Relaxed structures: P-4m2 HgCdTe2(100) [zincblende (110)] on R-3c Al2O3(01-12)

3 cells of HgCdTe2(100) on 4 of Al2O3(01-12), with [010] along [2-1-10]; the film is strained by +4.0% and +3.0% in the plane and −3.1% along its normal. The learned potential PET-MAD placed the film on the substrate, for up to three pairs of terminations. DFT then relaxed up to 6 Å on each side of the interface, with the rest of the substrate held and the rest of the film rigid, and the same atoms of each slab alone.

The strained slab of P-4m2 HgCdTe2(100) [zincblende (110)] alone (15 Cd, 15 Hg and 30 Te atoms), relaxed in r2SCAN+rVV10:
60
Lattice="4.7491 0 0 0 20.4581 0 0 0 33.6" pbc="T T F"
Te 1.147 0.776 6.61
Te 1.146 7.596 6.61
Te 1.147 14.415 6.61
Cd 3.522 2.059 7.383
Cd 3.521 8.879 7.382
Cd 3.522 15.698 7.382
Hg 1.146 5.965 8.902
Hg 1.149 12.785 8.903
Hg 1.148 19.604 8.902
Te 3.518 4.316 9.032
Te 3.521 11.136 9.031
Te 3.519 17.954 9.032
Te 1.143 0.867 11.233
Cd 3.518 2.489 11.232
Te 1.143 7.686 11.233
Cd 3.518 9.308 11.232
Te 1.143 14.506 11.233
Cd 3.518 16.128 11.232
Te 3.521 4.249 13.465
Hg 1.148 5.888 13.465
Te 3.521 11.069 13.465
Hg 1.148 12.708 13.465
Te 3.521 17.888 13.465
Hg 1.148 19.527 13.465
Te 1.143 0.867 15.699
Cd 3.518 2.489 15.698
Te 1.143 7.686 15.699
Cd 3.518 9.308 15.698
Te 1.143 14.506 15.699
Cd 3.518 16.128 15.698
Te 3.521 4.249 17.931
Hg 1.148 5.888 17.931
Te 3.521 11.069 17.931
Hg 1.148 12.708 17.931
Te 3.521 17.888 17.931
Hg 1.148 19.527 17.931
Te 1.143 0.867 20.165
Cd 3.518 2.489 20.164
Te 1.143 7.686 20.165
Cd 3.518 9.308 20.164
Te 1.143 14.506 20.165
Cd 3.518 16.128 20.164
Te 3.521 4.249 22.397
Hg 1.148 5.888 22.397
Te 3.521 11.069 22.397
Hg 1.148 12.708 22.397
Te 3.521 17.888 22.397
Hg 1.148 19.527 22.397
Te 1.143 0.901 24.627
Te 1.143 7.721 24.627
Te 1.143 14.54 24.627
Cd 3.519 2.515 24.683
Cd 3.519 9.335 24.683
Cd 3.519 16.154 24.683
Hg 1.157 5.433 26.254
Hg 1.157 12.252 26.254
Hg 1.157 19.071 26.254
Te 3.53 4.159 26.99
Te 3.53 10.979 26.99
Te 3.53 17.798 26.99

The interface (80 Al, 15 Cd, 15 Hg, 120 O and 30 Te atoms), relaxed in r2SCAN+rVV10:
260
Lattice="4.7491 0 0 0 20.4581 0 0 0 51.84" pbc="T T F"
O 3.141 1.017 6.621
O 3.983 3.575 6.623
O 3.141 6.132 6.621
O 3.983 8.689 6.623
O 3.141 11.246 6.621
O 3.983 13.803 6.623
O 3.141 16.361 6.621
O 3.983 18.918 6.623
Al 4.614 0.123 7.03
Al 2.51 2.68 7.03
Al 4.614 5.237 7.03
Al 2.51 7.795 7.03
Al 4.614 10.352 7.03
Al 2.51 12.909 7.03
Al 4.614 15.466 7.03
Al 2.51 18.024 7.03
O 0.93 1.597 7.536
O 1.445 4.154 7.536
O 0.93 6.712 7.536
O 1.445 9.268 7.536
O 0.93 11.826 7.536
O 1.445 14.383 7.536
O 0.93 16.941 7.536
O 1.445 19.497 7.536
Al 2.357 0.474 8.311
Al 0.019 3.032 8.312
Al 2.357 5.589 8.311
Al 0.019 8.146 8.312
Al 2.357 10.703 8.311
Al 0.019 13.261 8.312
Al 2.357 15.818 8.311
Al 0.019 18.375 8.312
O 3.11 2.291 8.761
O 4.014 4.849 8.761
O 3.11 7.406 8.761
O 4.014 9.964 8.761
O 3.11 12.521 8.761
O 4.014 15.078 8.761
O 3.11 17.635 8.761
O 4.014 20.193 8.761
O 1.638 0.562 10.037
O 0.736 3.118 10.038
O 1.638 5.676 10.037
O 0.736 8.232 10.038
O 1.638 10.791 10.037
O 0.736 13.347 10.038
O 1.638 15.905 10.037
O 0.736 18.461 10.038
Al 2.376 2.348 10.423
Al 4.748 4.905 10.424
Al 2.376 7.463 10.423
Al 4.748 10.02 10.424
Al 2.376 12.577 10.423
Al 4.748 15.134 10.424
Al 2.376 17.692 10.423
Al 4.748 20.249 10.424
O 3.829 1.233 11.131
O 3.295 3.791 11.131
O 3.829 6.348 11.131
O 3.295 8.905 11.131
O 3.829 11.462 11.131
O 3.295 14.02 11.131
O 3.829 16.577 11.131
O 3.295 19.134 11.131
Al 2.375 0.119 11.839
Al 0 2.676 11.839
Al 2.375 5.233 11.839
Al 0 7.79 11.839
Al 2.375 10.348 11.839
Al 0 12.905 11.839
Al 2.375 15.462 11.839
Al 0 18.019 11.839
O 1.647 1.909 12.194
O 0.727 4.466 12.194
O 1.647 7.023 12.194
O 0.727 9.58 12.194
O 1.647 12.138 12.194
O 0.727 14.695 12.194
O 1.647 17.252 12.194
O 0.727 19.809 12.194
O 3.102 0.206 13.54
O 4.022 2.763 13.54
O 3.102 5.32 13.54
O 4.022 7.878 13.54
O 3.102 10.435 13.54
O 4.022 12.992 13.54
O 3.102 15.549 13.54
O 4.022 18.107 13.54
Al 2.375 1.996 13.895
Al 0 4.553 13.895
Al 2.375 7.11 13.895
Al 0 9.668 13.895
Al 2.375 12.225 13.895
Al 0 14.782 13.895
Al 2.375 17.339 13.895
Al 0 19.897 13.895
O 0.92 0.881 14.603
O 1.454 3.438 14.603
O 0.92 5.995 14.603
O 1.454 8.553 14.603
O 0.92 11.11 14.603
O 1.454 13.667 14.603
O 0.92 16.225 14.603
O 1.454 18.782 14.603
Al 0 2.323 15.311
Al 2.375 4.881 15.311
Al 0 7.438 15.311
Al 2.375 9.995 15.311
Al 0 12.552 15.311
Al 2.375 15.11 15.311
Al 0 17.667 15.311
Al 2.375 20.224 15.311
O 3.102 1.556 15.666
O 4.022 4.114 15.666
O 3.102 6.671 15.666
O 4.022 9.228 15.666
O 3.102 11.785 15.666
O 4.022 14.343 15.666
O 3.102 16.9 15.666
O 4.022 19.457 15.666
O 0.727 2.411 17.012
O 1.647 4.968 17.012
O 0.727 7.525 17.012
O 1.647 10.082 17.012
O 0.727 12.64 17.012
O 1.647 15.197 17.012
O 0.727 17.754 17.012
O 1.647 20.311 17.012
Al 2.375 1.643 17.367
Al 0 4.201 17.367
Al 2.375 6.758 17.367
Al 0 9.315 17.367
Al 2.375 11.873 17.367
Al 0 14.43 17.367
Al 2.375 16.987 17.367
Al 0 19.544 17.367
O 3.825 0.529 18.056
O 3.29 3.087 18.062
O 3.826 5.64 18.064
O 3.296 8.198 18.057
O 3.834 10.758 18.061
O 3.299 13.314 18.064
O 3.831 15.871 18.064
O 3.293 18.427 18.062
Al 4.743 1.971 18.772
Al 2.369 4.525 18.784
Al 0 7.081 18.77
Al 2.377 9.64 18.77
Al 0.005 12.199 18.782
Al 2.379 14.754 18.78
Al 0.002 17.308 18.781
Al 2.37 19.869 18.766
O 1.631 1.2 19.158
O 0.722 3.76 19.166
O 1.641 6.313 19.162
O 0.737 8.865 19.156
O 1.652 11.433 19.159
O 0.74 13.986 19.168
O 1.647 16.541 19.167
O 0.727 19.103 19.154
O 3.997 2.022 20.433
O 4.014 7.133 20.439
O 3.119 9.686 20.427
O 3.121 14.807 20.45
O 3.099 19.933 20.431
O 3.088 4.59 20.468
O 4.035 12.262 20.46
O 4.026 17.369 20.457
Al 2.343 1.295 20.874
Al 4.74 3.848 20.892
Al 2.362 6.377 20.885
Al 0.02 8.963 20.871
Al 2.379 11.517 20.882
Al 0.024 14.056 20.897
Al 2.375 16.633 20.891
Al 4.747 19.171 20.872
O 0.912 0.16 21.649
O 1.419 2.713 21.629
O 0.927 5.29 21.646
O 0.947 10.384 21.597
O 1.439 18.079 21.609
O 1.453 7.825 21.655
O 1.453 12.953 21.663
O 0.941 15.499 21.66
Al 2.47 19.551 22.145
Al 4.605 1.637 22.159
Al 4.634 6.768 22.156
Al 2.503 9.307 22.157
Al 4.663 11.848 22.228
Al 2.508 14.433 22.175
Al 4.657 16.981 22.239
Al 2.452 4.178 22.256
O 3.123 0.749 22.584
O 3.967 3.297 22.569
O 3.167 5.869 22.617
O 3.99 8.426 22.576
O 3.149 10.969 22.55
O 3.972 13.525 22.624
O 3.149 16.098 22.586
O 3.953 18.671 22.569
Te 1.257 4.157 24.921
Te 0.954 11.102 24.917
Te 1.215 17.62 24.887
Hg 3.611 5.531 25.361
Hg 3.658 19.013 25.371
Hg 3.305 12.396 25.459
Te 3.52 0.808 27.073
Te 3.471 7.722 27.12
Cd 1.073 9.313 27.131
Cd 1.151 2.422 27.154
Te 3.541 14.553 27.208
Cd 1.178 16.088 27.217
Te 1.138 4.258 29.375
Hg 3.514 5.898 29.375
Te 1.138 11.078 29.375
Hg 3.514 12.717 29.375
Te 1.138 17.897 29.375
Hg 3.514 19.537 29.375
Te 3.509 0.876 31.61
Cd 1.136 2.498 31.608
Te 3.509 7.696 31.61
Cd 1.136 9.318 31.608
Te 3.509 14.515 31.61
Cd 1.136 16.137 31.608
Te 1.138 4.258 33.842
Hg 3.514 5.898 33.842
Te 1.138 11.078 33.842
Hg 3.514 12.717 33.842
Te 1.138 17.897 33.842
Hg 3.514 19.537 33.842
Te 3.509 0.876 36.076
Cd 1.136 2.498 36.075
Te 3.509 7.696 36.076
Cd 1.136 9.318 36.075
Te 3.509 14.515 36.076
Cd 1.136 16.137 36.075
Te 1.138 4.258 38.308
Hg 3.514 5.898 38.308
Te 1.138 11.078 38.308
Hg 3.514 12.717 38.308
Te 1.138 17.897 38.308
Hg 3.514 19.537 38.308
Te 3.509 0.876 40.542
Cd 1.136 2.498 40.541
Te 3.509 7.696 40.542
Cd 1.136 9.318 40.541
Te 3.509 14.515 40.542
Cd 1.136 16.137 40.541
Te 1.141 4.315 42.752
Te 1.141 11.135 42.752
Te 1.141 17.954 42.752
Hg 3.521 5.974 42.879
Hg 3.521 12.793 42.879
Hg 3.521 19.612 42.879
Cd 1.132 2.06 44.402
Cd 1.132 8.879 44.402
Cd 1.132 15.698 44.402
Te 3.507 0.782 45.177
Te 3.507 7.602 45.177
Te 3.507 14.421 45.177

The strained slab of P-4m2 HgCdTe2(100) [zincblende (110)] alone (15 Cd, 15 Hg and 30 Te atoms), relaxed in r2SCAN+rVV10:
60
Lattice="4.7491 0 0 0 20.4581 0 0 0 33.6" pbc="T T F"
Te 1.121 4.161 6.607
Te 1.121 10.98 6.607
Te 1.121 17.8 6.607
Hg 3.496 5.403 7.373
Hg 3.495 12.222 7.374
Hg 3.496 19.042 7.373
Cd 1.121 2.507 8.899
Cd 1.121 9.326 8.899
Cd 1.121 16.146 8.899
Te 3.495 0.887 8.983
Te 3.495 7.706 8.983
Te 3.496 14.525 8.983
Te 1.121 4.232 11.2
Hg 3.497 5.872 11.2
Te 1.121 11.052 11.2
Hg 3.497 12.691 11.2
Te 1.121 17.871 11.2
Hg 3.497 19.51 11.2
Te 3.492 0.85 13.434
Cd 1.118 2.472 13.432
Te 3.492 7.67 13.434
Cd 1.118 9.291 13.432
Te 3.492 14.489 13.434
Cd 1.118 16.111 13.432
Te 1.121 4.232 15.666
Hg 3.497 5.872 15.666
Te 1.121 11.052 15.666
Hg 3.497 12.691 15.666
Te 1.121 17.871 15.666
Hg 3.497 19.51 15.666
Te 3.492 0.85 17.9
Cd 1.118 2.472 17.899
Te 3.492 7.67 17.9
Cd 1.118 9.291 17.899
Te 3.492 14.489 17.9
Cd 1.118 16.111 17.899
Te 1.121 4.232 20.132
Hg 3.497 5.872 20.132
Te 1.121 11.052 20.132
Hg 3.497 12.691 20.132
Te 1.121 17.871 20.132
Hg 3.497 19.51 20.132
Te 3.492 0.85 22.366
Cd 1.118 2.472 22.365
Te 3.492 7.67 22.366
Cd 1.118 9.291 22.365
Te 3.492 14.489 22.366
Cd 1.118 16.111 22.365
Te 1.123 4.289 24.576
Te 1.123 11.108 24.576
Te 1.123 17.928 24.576
Hg 3.503 5.947 24.703
Hg 3.503 12.767 24.703
Hg 3.503 19.586 24.703
Cd 1.114 2.034 26.226
Cd 1.114 8.853 26.226
Cd 1.114 15.672 26.226
Te 3.49 0.756 27.001
Te 3.49 7.575 27.001
Te 3.49 14.395 27.001
